Relaxed structures from a DFT study of a Si vacancy near the interface of HfO2 on Si(001)

They can include metastable forms and reference structures, such as a clean host or a free molecule. Learned potentials proposed many of the starting structures, and made any amorphous part.

A periodic cell (H4Hf39O90Si103, charge -1, net moment 1 μB), relaxed in r2SCAN:
236
Lattice="10.8885 0 0 0 10.8885 0 -0.3885 -0.5417 31.6355" pbc="T T T"
O 1.385 9.335 0.159
O 1.24 4.139 0.258
Si 7.685 8.352 0.397
Si 0.207 10.453 0.427
Si 5.389 10.679 0.434
Si 2.449 3.061 0.556
Si 0.026 5.17 0.668
Si 2.43 8.189 0.697
Si 7.498 3.166 0.751
Si 5.9 4.972 0.762
Si 1.283 1.291 1.702
Si 9.383 9.431 1.727
Si 6.579 1.312 1.831
Si 4.014 4.115 1.933
Si 3.975 9.459 1.887
Si 9.359 4.008 1.951
Si 1.18 6.724 1.992
Si 6.803 6.772 1.965
Si 8.053 -0.049 3.107
Si 2.586 -0.044 3.193
Si 10.77 2.585 3.165
Si 5.325 8.091 3.25
Si 5.262 2.648 3.264
Si 2.625 5.431 3.309
Si 10.692 8.115 3.269
Si 8.195 5.463 3.395
Si 9.386 1.278 4.539
Si 6.724 9.479 4.531
Si 3.932 1.271 4.593
Si 1.225 3.995 4.569
Si 6.672 4.056 4.564
Si 1.241 9.444 4.603
Si 3.904 6.839 4.668
Si 9.597 6.746 4.84
Si 5.335 -0.064 5.902
Si 10.728 -0.069 5.912
Si 2.566 2.629 5.907
Si 8.023 2.669 5.892
Si 5.279 5.407 5.914
Si 8.047 8.124 5.953
Si 2.471 8.032 6.112
Si 0.153 5.336 6.234
Si 9.378 4.026 7.249
Si 3.81 4.111 7.235
Si 3.907 9.499 7.21
Si 1.161 1.325 7.272
Si 6.61 1.365 7.26
Si 6.628 6.787 7.271
Si 9.354 9.513 7.313
Si 2.146 5.568 8.188
Si 2.554 -0.028 8.581
Si 5.208 2.746 8.617
Si 10.668 2.662 8.636
Si 8.011 5.42 8.581
Si 5.211 8.132 8.595
Si 7.941 -0.017 8.655
Si 10.711 8.159 8.666
Si 3.711 6.76 9.789
Si 1.132 4.126 9.877
Si 6.608 4.115 9.934
Si 9.306 1.346 10.001
Si 3.849 1.353 9.966
Si 9.334 6.779 9.979
Si 1.184 9.537 9.963
Si 6.547 9.487 9.982
Si 5.159 5.44 11.23
Si 5.186 -0.016 11.339
Si 10.714 0.01 11.319
Si 2.486 2.747 11.294
Si 7.962 2.773 11.312
Si 10.688 5.417 11.344
Si 2.524 8.15 11.292
Si 7.899 8.1 11.318
Si 6.543 1.437 12.595
Si 9.313 9.497 12.553
Si 1.149 1.381 12.73
Si 3.885 4.06 12.657
Si 9.321 4.084 12.748
Si 6.519 6.744 12.709
Si 1.204 6.781 12.672
Si 3.834 9.494 12.732
Si 7.953 0.056 13.781
Si 10.651 8.153 13.918
Si 2.495 0 14.128
Si 5.22 2.718 14.08
Si -0.171 2.756 14.135
Si 2.606 5.429 14.055
Si 7.921 5.396 14.13
Si 5.169 8.104 14.099
Si 6.641 9.603 15.121
Si 9.206 1.337 15.274
Si 9.415 6.776 15.362
Si 1.077 9.443 15.381
Si 3.919 1.318 15.523
Si 1.275 4.112 15.49
Si 6.547 4.043 15.557
Si 3.879 6.74 15.607
Si 8.082 8.361 16.401
Si 10.295 -0.269 16.533
Si 1.938 7.643 16.623
Si 5.515 0 16.718
Si 7.637 2.314 16.744
Si 0.29 5.884 16.686
Si 2.88 2.977 16.865
Si 5.11 5.22 17.079
O 9.146 9.503 17.181
O 6.595 1.128 17.297
O 6.962 7.67 17.32
O 4.002 4.029 17.553
H 8.325 2.866 17.94
O 10.572 0.43 18.006
H 2.124 8.074 18.029
O 4.979 9.911 17.95
O -0.052 5.436 18.206
O 2.328 2.332 18.269
O 5.709 5.767 18.513
Hf 5.957 8.011 19.017
Hf 9.212 10.237 19.293
Hf 0.98 1.406 19.445
O 7.7 8.991 19.404
O 1.659 10.306 19.538
O 3.89 7.904 19.573
Hf 3.665 10.014 19.693
O 10.561 2.851 19.776
O 8.068 0.904 19.874
O 4.314 1.078 19.928
O 8.566 6.162 19.852
O 5.958 3.025 20.032
Hf 10.106 4.871 19.956
Hf 3.923 3.183 20.194
O 10.095 8.758 20.307
Hf 6.814 4.969 20.433
O 2.466 4.577 20.479
O 8.492 3.788 20.645
O 5.474 9.744 20.618
O 6.499 7.136 20.73
O 10.471 0.389 20.774
Hf 6.232 0.911 20.77
O 4.802 5.075 21.047
O 2.07 1.986 21.056
Hf 3.329 6.635 21.135
Hf 8.362 7.861 21.167
Hf 9.2 2.022 21.372
O 0.331 5.291 21.541
Hf 0.847 9.598 21.476
O 1.511 7.662 21.579
O 2.941 10.085 21.629
O 7.611 9.909 21.89
O 7.306 1.951 22.181
O 4.029 2.901 22.231
Hf 1.653 3.825 22.28
O 4.414 7.685 22.33
O 9.134 6.375 22.424
O 6.893 4.965 22.486
O 5.235 0.49 22.643
O -0.236 2.837 22.557
Hf 3.187 0.882 22.741
Hf 5.689 9.135 22.758
O 3.029 5.451 22.934
O 10.188 8.759 22.863
Hf 0.158 6.782 23.003
Hf 5.011 4.546 23.218
O 7.404 7.976 23.244
O 1.076 -0.218 23.255
O 9.214 0.781 23.406
O 2.031 2.278 23.677
Hf 8.615 9.766 23.721
Hf 7.835 6.021 24.023
Hf 0.203 1.497 24.093
Hf 6.793 1.504 24.1
O 0.863 5.057 24.064
O 5.979 3.257 24.386
O 1.645 7.747 24.35
O 6.667 10.372 24.431
O 3.311 -0.231 24.494
O 5.731 6.004 24.521
O 9.941 6.671 24.846
O 4.969 8.602 24.765
Hf 2.621 6.008 24.959
O 3.668 4.254 25.098
O 8.55 4.432 25.224
Hf 1.669 9.592 25.278
O 0.262 2.876 25.549
O 5.142 1.354 25.613
O 8.86 9.629 25.711
O 0.733 0.416 25.796
O 8 1.528 25.773
Hf 10.523 4.819 25.781
O 7.66 7.061 25.842
Hf 4.793 10.29 25.907
Hf 5.686 7.271 26.112
Hf 4.395 3.014 26.42
O 3.674 6.836 26.502
O 1.422 5.677 26.558
Hf 9.421 7.786 26.581
O 0.354 8.729 26.73
O 3.064 9.507 26.793
Hf 7.814 3.296 26.871
O 5.957 4.194 26.909
O 6.236 9.21 27.059
Hf 8.021 -0.13 27.329
Hf 0.496 1.836 27.372
O 2.529 2.705 27.362
O 9.794 3.394 27.367
O 9.901 6.006 27.522
O 9.835 0.507 27.878
O 4.51 0.331 27.961
O 7.114 1.702 28.038
Hf 2.366 6.675 28.144
O 6.141 6.736 28.125
O 8.911 8.91 28.225
O 1.451 0.227 28.557
O 3.701 5.289 28.712
Hf -0.054 9.731 28.711
O 4.763 2.96 28.793
O 7.848 4.329 28.756
Hf 3.144 9.937 28.833
Hf 5.878 4.896 28.914
Hf 10.11 4.635 29.039
O 1.654 8.469 28.999
O 0.547 2.979 29.104
O 6.951 -0.446 29.203
Hf 2.521 3.62 29.185
O 1.22 5.373 29.187
O 4.382 8.422 29.229
Hf 6.377 8.475 29.211
Hf 5.653 1.168 29.305
O 7.522 7.341 30.492
O 10.242 10.218 30.542
O 4.447 -0.069 30.645
O 2.811 2.405 30.744
O 5.439 4.895 30.839
H 7.32 2.312 30.897
O 9.807 5.105 30.933
H 2.675 6.965 31.166
O 6.118 8.985 31.568

A periodic cell (H4Hf39O90Si103), relaxed in r2SCAN:
236
Lattice="10.8885 0 0 0 10.8885 0 -0.3885 -0.5417 31.6355" pbc="T T T"
O 6.487 9.589 -0.002
O 1.358 9.373 0.176
O 1.178 4.128 0.309
Si 7.638 8.402 0.414
Si 0.178 10.492 0.421
Si 5.378 10.748 0.467
Si 2.41 3.074 0.574
Si 5.844 4.988 0.74
Si 10.875 5.198 0.667
Si 2.429 8.267 0.737
Si 7.466 3.199 0.774
Si 1.246 1.312 1.738
Si 9.344 9.487 1.715
Si 6.547 1.366 1.887
Si 3.982 4.125 1.942
Si 6.687 6.815 1.927
Si 9.316 4.053 1.973
Si 1.168 6.762 1.973
Si 3.939 9.57 1.951
Si 8.03 -0.005 3.128
Si 10.747 2.623 3.189
Si 10.66 8.161 3.217
Si 2.558 0.055 3.295
Si 5.209 2.684 3.316
Si 2.598 5.458 3.298
Si 8.045 5.492 3.334
Si 5.277 8.15 3.267
Si 6.669 9.547 4.545
Si 9.37 1.308 4.561
Si 1.218 4.035 4.582
Si 6.615 4.076 4.609
Si 1.174 9.481 4.608
Si 3.867 1.429 4.747
Si 3.915 6.815 4.666
Si 9.403 6.831 4.668
Si 5.271 -0.028 5.941
Si 7.983 2.675 5.908
Si 8.028 8.214 5.94
Si 10.735 -0.01 5.952
Si 10.734 5.376 5.954
Si 5.293 5.464 6.005
Si 2.571 2.885 6.143
Si 2.499 8.056 6.059
Si 6.616 1.347 7.296
Si 1.188 1.38 7.311
Si 9.334 4.026 7.262
Si 6.696 6.842 7.276
Si 3.91 9.482 7.29
Si 9.374 9.532 7.321
Si 1.149 6.591 7.473
Si 3.934 4.375 7.602
Si 2.558 -0.017 8.614
Si 8.021 5.432 8.611
Si 5.287 8.124 8.63
Si 7.979 -0.019 8.691
Si 5.283 2.742 8.697
Si 10.686 2.706 8.651
Si 10.698 8.108 8.691
Si 3.985 6.513 9.715
Si 1.138 4.224 9.805
Si 9.378 1.325 10.013
Si 3.87 1.358 9.993
Si 6.721 4.059 10.001
Si 9.317 6.771 10.043
Si 1.246 9.463 9.966
Si 6.584 9.502 10.016
Si 2.502 2.805 11.248
Si 2.606 7.961 11.167
Si -0.099 -0.032 11.316
Si 5.323 5.386 11.321
Si 5.199 -0.032 11.358
Si 8.051 2.71 11.36
Si 10.704 5.394 11.361
Si 7.919 8.109 11.361
Si 6.573 1.408 12.612
Si 9.362 9.494 12.566
Si 1.209 1.376 12.703
Si 3.93 4.038 12.661
Si 1.255 6.741 12.654
Si 3.866 9.386 12.668
Si 9.373 4.044 12.782
Si 6.613 6.726 12.78
Si 7.989 0.034 13.797
Si 10.708 8.131 13.903
Si 2.543 -0.057 14.075
Si -0.112 2.717 14.146
Si 5.25 2.687 14.09
Si 2.649 5.404 14.055
Si 5.206 8.07 14.107
Si 7.99 5.359 14.174
Si 6.678 9.572 15.125
Si 9.242 1.318 15.281
Si 9.48 6.756 15.367
Si 1.118 9.425 15.368
Si 3.952 1.264 15.503
Si 1.323 4.086 15.49
Si 6.578 4.015 15.567
Si 3.916 6.713 15.609
Si 8.12 8.327 16.402
Si 10.328 10.593 16.53
Si 1.983 7.629 16.617
Si 5.548 -0.035 16.718
Si 0.345 5.864 16.691
Si 7.666 2.287 16.753
Si 2.911 2.932 16.855
Si 5.136 5.186 17.079
O 9.182 9.474 17.173
O 6.624 1.097 17.292
O 7.001 7.63 17.315
O 4.035 3.983 17.536
H 8.352 2.838 17.949
O 5.003 9.878 17.944
O 10.597 0.406 18
H 2.169 8.076 18.017
O -0.015 5.419 18.204
O 2.348 2.291 18.252
O 5.724 5.742 18.509
Hf 5.974 7.987 19.007
Hf 9.23 10.218 19.285
Hf 0.997 1.385 19.442
O 7.712 8.977 19.393
O 1.671 10.282 19.536
O 3.906 7.878 19.565
Hf 3.677 9.989 19.691
O 10.578 2.831 19.767
O 8.582 6.144 19.842
O 8.084 0.885 19.862
O 4.332 1.052 19.919
Hf 10.12 4.852 19.947
O 5.974 3.005 20.022
Hf 3.942 3.158 20.197
O 10.107 8.737 20.299
Hf 6.828 4.947 20.428
O 2.478 4.549 20.472
O 8.507 3.769 20.636
O 5.484 9.716 20.613
O 6.513 7.117 20.72
O 10.484 0.37 20.767
Hf 6.249 0.879 20.761
O 4.813 5.051 21.041
O 2.087 1.962 21.053
Hf 3.338 6.61 21.126
Hf 8.374 7.842 21.158
Hf 9.21 2.003 21.361
O 0.34 5.273 21.533
Hf 0.857 9.576 21.47
O 1.52 7.641 21.574
O 2.952 10.065 21.626
O 7.613 9.901 21.884
O 7.314 1.932 22.166
O 4.046 2.874 22.231
Hf 1.659 3.804 22.271
O 4.422 7.659 22.32
O 9.137 6.356 22.416
O -0.227 2.816 22.547
O 6.902 4.951 22.479
O 5.244 0.468 22.637
Hf 3.198 0.864 22.736
Hf 5.691 9.113 22.747
O 3.035 5.426 22.927
O 10.187 8.74 22.852
Hf 0.16 6.763 22.995
Hf 5.023 4.524 23.213
O 7.408 7.963 23.236
O 1.077 -0.246 23.256
O 9.216 0.766 23.4
O 2.036 2.257 23.671
Hf 8.618 9.75 23.712
Hf 7.834 6.01 24.013
Hf 0.207 1.476 24.084
Hf 6.795 1.489 24.081
O 0.861 5.038 24.055
O 1.642 7.724 24.346
O 6.017 3.252 24.378
O 6.666 10.356 24.437
O 3.307 -0.253 24.488
O 5.725 5.99 24.512
O 9.936 6.657 24.839
O 4.966 8.585 24.753
Hf 2.62 5.981 24.944
O 3.67 4.227 25.092
O 8.544 4.421 25.212
Hf 1.664 9.575 25.263
O 0.249 2.856 25.54
O 5.128 1.35 25.586
O 8.863 9.615 25.705
O 0.731 0.399 25.793
O 7.995 1.512 25.766
Hf 10.513 4.8 25.766
O 7.651 7.045 25.841
Hf 4.8 10.28 25.884
Hf 5.673 7.254 26.098
Hf 4.369 2.987 26.425
O 1.411 5.644 26.544
O 3.659 6.82 26.493
Hf 9.414 7.772 26.571
O 0.355 8.707 26.733
Hf 7.792 3.287 26.844
O 3.067 9.484 26.781
O 5.929 4.18 26.902
O 6.234 9.2 27.05
Hf 8.013 -0.132 27.31
Hf 0.478 1.823 27.362
O 2.503 2.691 27.359
O 9.771 3.378 27.357
O 9.896 5.99 27.513
O 4.5 0.33 27.94
O 9.825 0.489 27.87
O 7.103 1.703 28.023
Hf 2.32 6.652 28.115
O 6.115 6.733 28.121
O 8.903 8.893 28.223
O 1.438 0.216 28.553
O 7.825 4.329 28.743
O 3.669 5.287 28.696
Hf -0.067 9.719 28.705
O 4.73 2.951 28.787
Hf 3.128 9.924 28.79
Hf 5.852 4.888 28.889
Hf 10.077 4.619 29.025
O 1.651 8.453 28.997
O 0.522 2.97 29.1
O 6.947 -0.442 29.192
Hf 2.496 3.615 29.177
O 1.194 5.361 29.192
Hf 6.381 8.481 29.183
Hf 5.639 1.163 29.285
O 4.407 8.477 29.277
O 7.485 7.377 30.522
O 10.231 10.25 30.536
O 4.463 0.007 30.684
O 2.764 2.43 30.765
O 5.386 4.87 30.815
H 7.291 2.303 30.935
O 9.775 5.105 30.927
H 2.743 7.071 31.231

A periodic cell (H4Hf39O90Si103), relaxed in r2SCAN:
236
Lattice="10.8885 0 0 0 10.8885 0 -0.3885 -0.5417 31.6355" pbc="T T T"
O 1.323 9.348 0.169
O 1.218 4.17 0.265
Si 7.633 8.373 0.375
Si 0.157 10.483 0.405
Si 5.353 10.7 0.421
Si 2.415 3.077 0.533
Si -0.008 5.192 0.647
Si 7.453 3.168 0.739
Si 5.837 4.962 0.728
Si 2.383 8.221 0.705
Si 1.237 1.324 1.67
Si 9.313 9.475 1.687
Si 6.536 1.319 1.833
Si 9.32 4.02 1.915
Si 3.981 4.091 1.934
Si 6.705 6.787 1.897
Si 3.924 9.506 1.886
Si 1.127 6.748 1.984
Si 8.009 -0.027 3.116
Si 10.731 2.601 3.149
Si 2.547 0.035 3.173
Si 5.287 8.123 3.222
Si 10.599 8.154 3.205
Si 5.222 2.629 3.282
Si 2.586 5.436 3.268
Si 8.074 5.463 3.288
Si 9.355 1.3 4.544
Si 1.193 4.015 4.535
Si 6.659 4.03 4.541
Si 6.662 9.509 4.538
Si 1.126 9.552 4.489
Si 3.912 6.804 4.606
Si 3.875 1.308 4.654
Si 9.372 6.802 4.682
Si 5.287 -0.069 5.947
Si 10.687 -0.03 5.942
Si 8.015 2.674 5.923
Si 5.3 5.384 5.884
Si 10.771 5.399 5.944
Si 2.487 8.198 5.851
Si 2.527 2.71 5.971
Si 7.958 8.162 5.979
Si 1.164 1.341 7.305
Si 6.637 1.317 7.307
Si 3.938 4.093 7.289
Si 9.378 4.051 7.282
Si 1.238 6.81 7.277
Si 6.576 6.755 7.29
Si 3.87 9.449 7.265
Si 9.341 9.499 7.336
Si 2.553 -0.036 8.62
Si 8 5.428 8.617
Si 2.879 5.748 8.613
Si 4.902 7.793 8.62
Si 7.917 -0.099 8.702
Si 5.273 2.705 8.661
Si -0.103 2.775 8.671
Si 10.732 8.126 8.665
Si 3.889 1.323 10.003
Si 9.367 1.357 9.992
Si 1.363 4.226 9.98
Si 6.585 4.16 9.992
Si 9.358 6.755 10.018
Si 6.415 9.303 9.973
Si 1.295 9.428 10.002
Si -0.105 -0.022 11.339
Si 7.909 8.07 11.34
Si 5.213 -0.077 11.358
Si 2.569 2.726 11.37
Si 8 2.774 11.352
Si -0.118 5.429 11.381
Si 5.224 5.508 11.427
Si 2.693 8.059 11.396
Si 6.581 1.405 12.599
Si 9.343 9.488 12.553
Si 3.953 4.05 12.738
Si 1.277 6.77 12.732
Si 1.21 1.351 12.768
Si 9.394 4.07 12.77
Si 6.631 6.728 12.833
Si 3.889 9.479 12.811
Si 7.999 0.046 13.802
Si 10.693 8.16 13.941
Si 5.294 2.684 14.129
Si 2.653 5.405 14.127
Si 2.545 -0.006 14.192
Si -0.114 2.733 14.168
Si 8.028 5.365 14.21
Si 5.241 8.098 14.17
Si 6.701 9.609 15.166
Si 9.248 1.325 15.294
Si 9.488 6.774 15.41
Si 1.12 9.435 15.413
Si 1.313 4.091 15.541
Si 3.974 1.312 15.571
Si 6.614 4.021 15.6
Si 3.937 6.734 15.652
Si 8.129 8.351 16.439
Si 10.335 -0.277 16.56
Si 0.352 5.88 16.73
Si 1.993 7.641 16.657
Si 5.567 -0.005 16.761
Si 7.696 2.296 16.793
Si 2.926 2.969 16.905
Si 5.16 5.209 17.111
O 9.194 9.492 17.207
O 6.65 1.117 17.342
O 6.999 7.652 17.336
O 4.047 4.026 17.578
O 10.598 0.438 18.021
H 8.405 2.841 17.977
O 5.017 9.897 17.97
H 2.165 8.095 18.056
O -0.002 5.443 18.244
O 2.375 2.33 18.307
O 5.755 5.758 18.537
Hf 5.986 8.006 19.038
Hf 9.236 10.24 19.312
O 7.724 8.993 19.41
Hf 1.002 1.406 19.468
O 1.679 10.302 19.546
O 3.917 7.893 19.577
Hf 3.684 10.004 19.709
O 10.583 2.85 19.786
O 8.092 0.907 19.887
O 4.337 1.066 19.938
O 8.585 6.158 19.853
O 5.981 3.019 20.036
Hf 10.123 4.869 19.979
Hf 3.946 3.174 20.205
O 10.121 8.753 20.308
Hf 6.837 4.963 20.448
O 2.487 4.564 20.487
O 5.496 9.732 20.627
O 8.512 3.784 20.663
O 10.493 0.387 20.787
Hf 6.254 0.902 20.779
O 6.525 7.136 20.751
O 2.091 1.974 21.077
O 4.822 5.068 21.054
Hf 3.344 6.625 21.139
Hf 8.391 7.859 21.177
Hf 9.216 2.018 21.388
Hf 0.866 9.59 21.482
O 0.357 5.289 21.552
O 1.529 7.656 21.581
O 2.959 10.076 21.639
O 7.633 9.909 21.89
O 7.316 1.95 22.191
O 4.052 2.891 22.242
Hf 1.674 3.82 22.291
O 4.428 7.676 22.332
O 9.149 6.36 22.421
O 6.909 4.951 22.499
O 5.25 0.479 22.65
O -0.215 2.837 22.563
Hf 3.206 0.877 22.748
Hf 5.707 9.122 22.757
O 3.043 5.447 22.937
O 10.194 8.749 22.856
Hf 0.172 6.779 23.006
Hf 5.024 4.541 23.225
O 7.426 7.974 23.248
O 1.083 -0.231 23.266
O 9.232 0.783 23.403
O 2.05 2.271 23.69
Hf 8.63 9.77 23.722
Hf 7.848 6.02 24.022
Hf 0.218 1.494 24.095
Hf 6.793 1.499 24.103
O 0.875 5.055 24.068
O 1.648 7.745 24.349
O 5.984 3.255 24.41
O 6.685 10.366 24.435
O 3.312 -0.239 24.498
O 5.74 6.003 24.517
O 9.947 6.67 24.845
O 4.979 8.601 24.758
Hf 2.628 6.008 24.957
O 3.674 4.257 25.095
O 8.558 4.431 25.221
Hf 1.667 9.591 25.272
O 0.263 2.876 25.547
O 5.144 1.343 25.604
O 8.873 9.63 25.712
O 0.736 0.415 25.801
O 8.006 1.526 25.772
Hf 10.531 4.82 25.776
O 7.665 7.058 25.845
Hf 4.792 10.283 25.902
Hf 5.689 7.266 26.101
Hf 4.4 3.009 26.406
O 3.676 6.845 26.495
O 1.425 5.68 26.557
Hf 9.423 7.785 26.578
O 0.36 8.725 26.736
O 3.061 9.5 26.792
Hf 7.816 3.298 26.858
O 5.957 4.197 26.903
O 6.238 9.205 27.057
Hf 8.023 -0.127 27.321
O 2.526 2.707 27.346
Hf 0.495 1.84 27.367
O 9.792 3.397 27.366
O 9.905 6.006 27.518
O 4.508 0.329 27.948
O 9.832 0.511 27.872
O 7.11 1.706 28.029
Hf 2.361 6.688 28.131
O 6.134 6.737 28.114
O 8.912 8.912 28.222
O 1.446 0.234 28.558
O 3.697 5.3 28.686
Hf -0.059 9.734 28.698
O 4.75 2.959 28.771
O 7.842 4.331 28.753
Hf 3.132 9.944 28.818
Hf 5.875 4.895 28.891
Hf 10.113 4.642 29.027
O 1.647 8.477 29.012
O 0.55 2.99 29.099
O 6.942 -0.442 29.201
Hf 2.526 3.633 29.159
O 1.221 5.384 29.188
O 4.37 8.428 29.228
Hf 6.358 8.483 29.181
Hf 5.648 1.172 29.284
O 7.487 7.352 30.484
O 10.214 10.252 30.524
O 4.42 -0.045 30.64
O 2.797 2.432 30.74
O 5.37 4.859 30.809
H 7.272 2.292 30.893
O 9.782 5.134 30.918
H 2.651 6.99 31.193
O 6.069 8.998 31.57

A periodic cell (H4Hf39O90Si103, charge +1, net moment 1 μB), relaxed in r2SCAN:
236
Lattice="10.8885 0 0 0 10.8885 0 -0.3885 -0.5417 31.6355" pbc="T T T"
O 1.31 9.341 0.177
O 1.176 4.147 0.304
Si 7.628 8.388 0.398
Si 0.147 10.478 0.408
Si 5.354 10.72 0.438
Si 2.396 3.077 0.551
Si 5.821 4.966 0.731
Si 10.851 5.191 0.659
Si 2.368 8.213 0.711
Si 7.435 3.171 0.757
Si 1.225 1.313 1.684
Si 9.312 9.479 1.713
Si 6.518 1.337 1.872
Si 9.288 4.029 1.939
Si 3.964 4.101 1.945
Si 6.68 6.794 1.903
Si 3.914 9.502 1.883
Si 1.105 6.747 1.997
Si 7.997 -0.023 3.131
Si 10.714 2.603 3.149
Si 2.533 0.01 3.182
Si 5.265 8.123 3.234
Si 10.591 8.152 3.236
Si 5.2 2.654 3.313
Si 2.572 5.445 3.279
Si 8.03 5.47 3.309
Si 9.341 1.306 4.547
Si 1.177 4.019 4.532
Si 1.141 9.521 4.534
Si 6.643 9.506 4.548
Si 6.608 4.07 4.596
Si 3.895 6.808 4.631
Si 3.851 1.299 4.652
Si 9.33 6.804 4.699
Si 5.277 -0.065 5.95
Si 10.68 -0.037 5.928
Si 7.991 2.69 5.913
Si 10.746 5.399 5.933
Si 2.506 8.166 5.934
Si 2.504 2.7 5.958
Si 5.243 5.427 5.975
Si 7.919 8.165 6.01
Si 1.137 1.345 7.283
Si 6.63 1.324 7.291
Si 3.886 4.063 7.325
Si 9.354 4.059 7.265
Si 1.201 6.773 7.319
Si 3.878 9.476 7.325
Si 9.333 9.502 7.323
Si 6.525 6.798 7.396
Si 2.535 0.01 8.608
Si 5.262 2.682 8.649
Si 10.689 2.706 8.643
Si 8.014 5.447 8.612
Si 7.973 -0.031 8.676
Si 2.522 5.394 8.696
Si 10.706 8.132 8.658
Si 5.132 8.132 8.827
Si 6.651 4.091 9.933
Si 3.888 1.326 10.009
Si 9.356 1.348 9.996
Si 1.167 4.037 10.029
Si 9.357 6.765 10.024
Si 1.243 9.491 9.952
Si 6.588 9.498 10.044
Si 2.716 8.14 11.22
Si -0.108 -0.004 11.339
Si 5.248 -0.004 11.389
Si 2.543 2.682 11.381
Si 8.029 2.767 11.362
Si 5.378 5.368 11.413
Si 10.74 5.425 11.392
Si 7.963 8.11 11.358
Si 6.606 1.445 12.632
Si 1.351 6.777 12.618
Si 9.383 9.502 12.579
Si 3.934 4.055 12.693
Si 3.914 9.476 12.747
Si 1.21 1.33 12.787
Si 9.389 4.08 12.786
Si 6.639 6.764 12.799
Si 8.016 0.054 13.817
Si -0.117 8.16 13.898
Si 5.307 2.72 14.125
Si 2.67 5.434 14.082
Si 5.233 8.102 14.144
Si 2.563 -0.033 14.168
Si -0.109 2.736 14.166
Si 8.023 5.376 14.202
Si 6.703 9.604 15.15
Si 9.26 1.338 15.305
Si 9.519 6.792 15.36
Si 1.147 9.427 15.413
Si 3.983 1.317 15.532
Si 1.329 4.11 15.496
Si 6.614 4.048 15.601
Si 3.939 6.737 15.632
Si 8.141 8.351 16.421
Si 10.347 -0.279 16.554
Si 5.57 -0.004 16.743
Si 0.356 5.874 16.709
Si 2.002 7.632 16.657
Si 7.697 2.308 16.79
Si 2.92 2.965 16.87
Si 5.151 5.213 17.104
O 9.204 9.489 17.182
O 6.65 1.123 17.313
O 7.024 7.635 17.316
O 4.042 4.02 17.535
O 5.013 9.901 17.942
O 10.611 0.425 18.013
H 8.383 2.863 17.981
H 2.196 8.07 18.057
O 2.34 2.307 18.24
O -0.016 5.418 18.207
O 5.737 5.766 18.525
Hf 5.998 7.998 19.031
Hf 9.248 10.237 19.308
O 7.736 8.988 19.392
Hf 1.016 1.404 19.465
O 1.688 10.297 19.537
O 3.929 7.893 19.568
Hf 3.693 10.005 19.705
O 10.59 2.843 19.776
O 8.593 6.152 19.843
O 8.101 0.905 19.872
O 4.355 1.067 19.919
O 6 3.024 20.026
Hf 10.129 4.862 19.968
Hf 3.972 3.173 20.237
O 10.131 8.747 20.3
O 2.502 4.56 20.482
Hf 6.851 4.957 20.458
O 5.509 9.725 20.61
O 8.527 3.782 20.668
O 6.534 7.132 20.738
O 10.502 0.382 20.778
Hf 6.267 0.887 20.773
O 2.112 1.978 21.064
O 4.835 5.063 21.061
Hf 3.355 6.622 21.138
Hf 8.402 7.858 21.173
Hf 9.225 2.01 21.386
O 0.363 5.288 21.538
Hf 0.876 9.585 21.478
O 1.54 7.652 21.578
O 2.97 10.076 21.631
O 7.642 9.909 21.878
O 7.323 1.941 22.182
O 4.078 2.877 22.253
Hf 1.674 3.821 22.286
O 4.438 7.675 22.326
O 9.154 6.361 22.414
O 6.92 4.95 22.5
O 5.257 0.465 22.642
O -0.206 2.832 22.555
Hf 3.211 0.867 22.756
O 10.2 8.748 22.846
Hf 5.715 9.12 22.757
O 3.051 5.441 22.934
Hf 0.176 6.776 23.001
Hf 5.037 4.538 23.236
O 7.434 7.976 23.242
O 1.094 -0.232 23.257
O 9.243 0.78 23.395
O 2.055 2.271 23.681
Hf 8.638 9.768 23.719
Hf 7.856 6.023 24.022
Hf 0.226 1.489 24.093
Hf 6.798 1.499 24.097
O 0.876 5.05 24.059
O 1.65 7.739 24.349
O 6.016 3.263 24.415
O 6.694 10.364 24.433
O 3.315 -0.249 24.498
O 5.745 6.006 24.516
O 9.948 6.668 24.839
O 4.986 8.6 24.755
Hf 2.631 6 24.953
O 3.683 4.248 25.095
O 8.56 4.432 25.216
Hf 1.672 9.583 25.276
O 0.266 2.869 25.547
O 5.137 1.346 25.587
O 8.887 9.627 25.707
O 0.74 0.408 25.799
O 8.011 1.523 25.765
Hf 10.529 4.811 25.771
O 7.666 7.058 25.845
Hf 4.801 10.283 25.898
Hf 5.688 7.265 26.103
Hf 4.391 3 26.416
O 1.424 5.665 26.549
O 3.673 6.841 26.494
Hf 9.425 7.78 26.576
O 0.368 8.714 26.746
Hf 7.806 3.299 26.846
O 3.072 9.493 26.792
O 5.944 4.197 26.907
O 6.246 9.208 27.053
Hf 8.027 -0.125 27.312
Hf 0.492 1.834 27.368
O 2.52 2.703 27.351
O 9.784 3.388 27.361
O 9.906 5.998 27.514
O 4.509 0.335 27.942
O 9.835 0.501 27.873
O 7.106 1.708 28.016
Hf 2.339 6.675 28.121
O 6.131 6.74 28.119
O 8.909 8.904 28.221
O 1.446 0.227 28.562
O 7.835 4.331 28.748
O 3.685 5.302 28.689
Hf -0.057 9.727 28.701
O 4.742 2.959 28.779
Hf 3.138 9.938 28.81
Hf 5.866 4.896 28.889
Hf 10.096 4.631 29.024
O 1.66 8.47 29.015
O 0.54 2.984 29.101
O 6.952 -0.434 29.198
Hf 2.517 3.632 29.163
O 1.208 5.376 29.189
Hf 6.385 8.488 29.177
Hf 5.65 1.173 29.279
O 4.407 8.466 29.263
O 7.487 7.365 30.511
O 10.205 10.244 30.528
O 4.439 -0.01 30.664
O 2.775 2.447 30.759
O 5.362 4.857 30.812
H 7.264 2.281 30.918
O 9.768 5.122 30.922
H 2.625 6.97 31.202
O 6.091 9.035 31.612
